Relaxed structures: Fm-3m KCl(100) on Fd-3m ZnAl2S4(100)

5 cells of KCl(100) on 2 of ZnAl2S4(100), with [031] along [001]; the film is strained by +1.2% and +1.2% in the plane and +0.0% along its normal. The learned potential PET-MAD placed the film on the substrate, for up to three pairs of terminations. DFT then relaxed up to 6 Å on each side of the interface, with the rest of the substrate held and the rest of the film rigid, and the same atoms of each slab alone.

The interface (32 Al, 30 Cl, 30 K, 64 S and 16 Zn atoms), relaxed in r2SCAN+rVV10:
172
Lattice="7.0583 7.0583 0 -7.0583 7.0583 0 0 0 53.76" pbc="T T F"
S -0.55 1.681 7.308
S -0.55 8.74 7.308
S -2.924 5.443 7.748
S 4.134 5.443 7.748
Al -1.651 7.12 8.186
Al 5.408 7.12 8.186
Zn -0.068 2.797 9.164
Zn -0.068 9.855 9.164
Al -3.469 5.366 10.008
Al 3.59 5.366 10.008
S -5.082 7.123 10.002
S 1.976 7.123 10.002
S 1.865 3.522 10.252
S 1.865 10.581 10.252
S -1.948 3.474 10.397
S -1.846 7.156 10.437
S 5.212 7.156 10.437
S -1.948 10.532 10.397
Al -3.617 8.799 10.599
Al 3.441 8.799 10.599
Zn -6.781 7.113 11.54
Zn 0.277 7.113 11.54
S -3.559 5.2 12.614
S 3.499 5.2 12.614
Al -1.79 3.596 12.776
Al 1.733 3.616 12.771
Al -1.79 10.655 12.776
Al 1.733 10.674 12.771
S 0.013 1.943 12.877
S -0.004 5.215 12.86
S -3.574 9.024 12.854
S 0.013 9.001 12.877
S 3.484 9.024 12.854
S -0.005 12.274 12.86
Zn -3.529 7.058 14.031
Zn 3.529 7.058 14.031
S -1.635 3.529 15.187
S 1.635 3.529 15.187
S -1.635 10.587 15.187
S 1.635 10.587 15.187
Al 0 1.765 15.279
Al 0 5.294 15.279
Al 0 8.823 15.279
Al 0 12.352 15.279
S -5.423 7.058 15.371
S -1.635 7.058 15.371
S 1.635 7.058 15.371
S 5.423 7.058 15.371
Zn -3.529 3.529 16.527
Zn 3.529 3.529 16.527
S 0 1.635 17.683
S 0 5.423 17.683
S 0 8.693 17.683
S 0 12.482 17.683
Al -5.294 7.058 17.775
Al -1.765 7.058 17.775
Al 1.765 7.058 17.775
Al 5.294 7.058 17.775
S -3.529 5.423 17.866
S 3.529 5.423 17.866
S -3.529 8.693 17.866
S 3.529 8.693 17.866
Zn 0 3.529 19.022
Zn 0 10.587 19.022
S -5.164 7.058 20.178
S -1.894 7.058 20.178
S 1.894 7.058 20.178
S 5.164 7.058 20.178
Al -3.529 5.294 20.27
Al 3.529 5.294 20.27
Al -3.529 8.823 20.27
Al 3.529 8.823 20.27
S -1.894 3.529 20.362
S 1.894 3.529 20.362
S -1.894 10.587 20.362
S 1.894 10.587 20.362
Zn 0 0 21.518
Zn 0 7.058 21.518
S -0.036 1.951 22.711
S -3.537 5.224 22.722
S 3.531 5.198 22.679
S -3.526 8.975 22.688
S -0.032 9.019 22.693
S 3.552 9.011 22.664
Al -1.784 3.618 22.785
Al 1.75 3.57 22.771
Al -1.791 10.654 22.783
Al 1.75 10.655 22.772
S -0.016 5.191 22.928
S -0.016 12.264 22.942
Zn 3.813 7.109 23.953
Zn -3.377 7.112 24.123
Al -0.094 8.797 24.947
Al -0.057 1.698 24.963
S 1.598 3.48 25.147
S 1.691 7.154 25.059
S 1.582 10.527 25.144
S -1.623 3.511 25.305
S -1.664 10.565 25.255
S -5.427 7.184 25.382
Al 0.076 5.367 25.507
S -1.532 7.111 25.537
S 5.466 7.116 25.514
Al 0.049 12.444 25.504
Zn -3.586 9.758 26.296
Zn 3.467 9.881 26.32
Al 2.038 7.043 27.265
S 0.686 5.464 27.786
S 0.438 12.364 27.762
Al -5.545 7.21 27.922
S -3.836 8.586 28.14
S 3.135 8.66 28.147
Cl -6.293 7.689 30.068
K 2.381 3.505 30.689
K -2.083 2.086 30.831
K -0.549 11.822 30.796
K -3.086 6.287 30.855
Cl 3.742 6.252 30.872
K 0.951 7.706 30.896
Cl -0.473 4.74 31.046
Cl -1.813 9.077 31.037
Cl 2.326 10.713 31.02
Cl -1.855 1.978 33.949
Cl 2.346 3.384 33.917
K -0.464 4.842 34.034
K 3.753 6.224 33.971
Cl -3.308 6.301 33.969
K -6.107 7.671 34.02
Cl 0.967 7.67 34
K -1.85 9.108 34.035
K 2.367 10.508 34.021
Cl -0.453 11.962 33.96
K -1.869 2.02 37.101
K 2.366 3.431 37.101
Cl -0.457 4.843 37.101
K -3.28 6.255 37.101
Cl 3.778 6.255 37.101
Cl -6.104 7.666 37.101
K 0.954 7.666 37.101
Cl -1.869 9.078 37.101
Cl 2.366 10.489 37.101
K -0.457 11.901 37.101
Cl -1.869 2.02 40.22
Cl 2.366 3.431 40.22
K -0.457 4.843 40.22
Cl -3.28 6.255 40.22
K 3.778 6.255 40.22
K -6.104 7.666 40.22
Cl 0.954 7.666 40.22
K -1.869 9.078 40.22
K 2.366 10.489 40.22
Cl -0.457 11.901 40.22
K -1.86 2.031 43.342
K 2.375 3.442 43.342
Cl -0.458 4.838 43.34
Cl 3.777 6.249 43.34
K -3.272 6.266 43.342
Cl -6.104 7.661 43.34
K 0.963 7.678 43.342
Cl -1.869 9.073 43.34
Cl 2.366 10.484 43.34
K -0.448 11.912 43.342
K -0.456 4.844 46.437
K 3.779 6.255 46.437
K -6.102 7.667 46.437
K -1.867 9.079 46.437
K 2.368 10.49 46.437
Cl -1.869 2.02 46.455
Cl 2.366 3.431 46.455
Cl -3.281 6.255 46.455
Cl 0.954 7.666 46.455
Cl -0.458 11.901 46.455

The strained slab of Fm-3m KCl(100) alone (30 Cl and 30 K atoms), relaxed in r2SCAN+rVV10:
60
Lattice="7.0583 7.0583 0 -7.0583 7.0583 0 0 0 28.8" pbc="T T F"
K -1.853 2.012 6.643
K 2.376 3.427 6.644
Cl -0.445 4.838 6.616
K -3.262 6.253 6.637
Cl 3.79 6.251 6.61
Cl -6.095 7.657 6.617
K 0.971 7.664 6.637
Cl -1.854 9.076 6.606
Cl 2.376 10.481 6.61
K -0.444 11.899 6.64
Cl -1.865 2.009 9.724
Cl 2.372 3.423 9.726
K -0.445 4.84 9.72
Cl -3.276 6.247 9.724
K 3.786 6.245 9.717
K -6.101 7.658 9.724
Cl 0.967 7.66 9.725
K -1.856 9.067 9.718
K 2.374 10.492 9.721
Cl -0.453 11.894 9.722
K -1.86 2.011 12.839
K 2.375 3.422 12.839
Cl -0.448 4.834 12.839
K -3.272 6.246 12.839
Cl 3.786 6.246 12.839
Cl -6.095 7.657 12.839
K 0.963 7.657 12.839
Cl -1.86 9.069 12.839
Cl 2.375 10.481 12.839
K -0.448 11.892 12.839
Cl -1.86 2.011 15.958
Cl 2.375 3.422 15.958
K -0.448 4.834 15.958
Cl -3.272 6.246 15.958
K 3.786 6.246 15.958
K -6.095 7.657 15.958
Cl 0.963 7.657 15.958
K -1.86 9.069 15.958
K 2.375 10.481 15.958
Cl -0.448 11.892 15.958
K -1.851 2.022 19.081
K 2.384 3.434 19.081
Cl -0.449 4.829 19.079
Cl 3.786 6.24 19.079
K -3.263 6.257 19.081
Cl -6.096 7.652 19.079
K 0.972 7.669 19.081
Cl -1.861 9.064 19.079
Cl 2.374 10.475 19.079
K -0.44 11.903 19.081
Cl -1.861 2.011 22.194
Cl 2.374 3.422 22.194
K -0.447 4.835 22.176
Cl -3.272 6.246 22.194
K 3.788 6.246 22.176
K -6.094 7.658 22.176
Cl 0.963 7.657 22.194
K -1.859 9.07 22.176
K 2.376 10.481 22.176
Cl -0.449 11.892 22.194
